Relaxed crystal structures

Ag2SbSe3 (Pnma), relaxed in r2SCAN+rVV10:
{"group": "Pnma", "cell": {"a": 8.089, "b": 5.565, "c": 12.021}, "sites": [["Ag", "4c", 0.1273, 0.25, 0.0881], ["Ag", "4c", 0.1332, 0.25, 0.7426], ["Sb", "4c", 0.1484, 0.25, 0.4191], ["Se", "4c", 0.358, 0.25, 0.2466], ["Se", "4c", 0.3857, 0.25, 0.5691], ["Se", "4c", 0.377, 0.25, 0.9045]]}

Ag3SbSe4 (I-42m), relaxed in r2SCAN+rVV10:
{"group": "I-42m", "cell": {"a": 6.04, "c": 11.898}, "sites": [["Ag", "2a", 0, 0, 0], ["Ag", "4d", 0, 0.5, 0.25], ["Sb", "2b", 0, 0, 0.5], ["Se", "8i", 0.2414, 0.2414, 0.3765]]}

SbSe (P-3m1), relaxed in r2SCAN+rVV10:
{"group": "P-3m1", "cell": {"a": 4.076, "c": 23.393}, "sites": [["Sb", "2c", 0, 0, 0.1244], ["Sb", "2d", "1/3", "2/3", 0.2826], ["Sb", "2d", "1/3", "2/3", 0.5345], ["Se", "2c", 0, 0, 0.3483], ["Se", "2d", "1/3", "2/3", 0.0596], ["Se", "2d", "1/3", "2/3", 0.796]]}
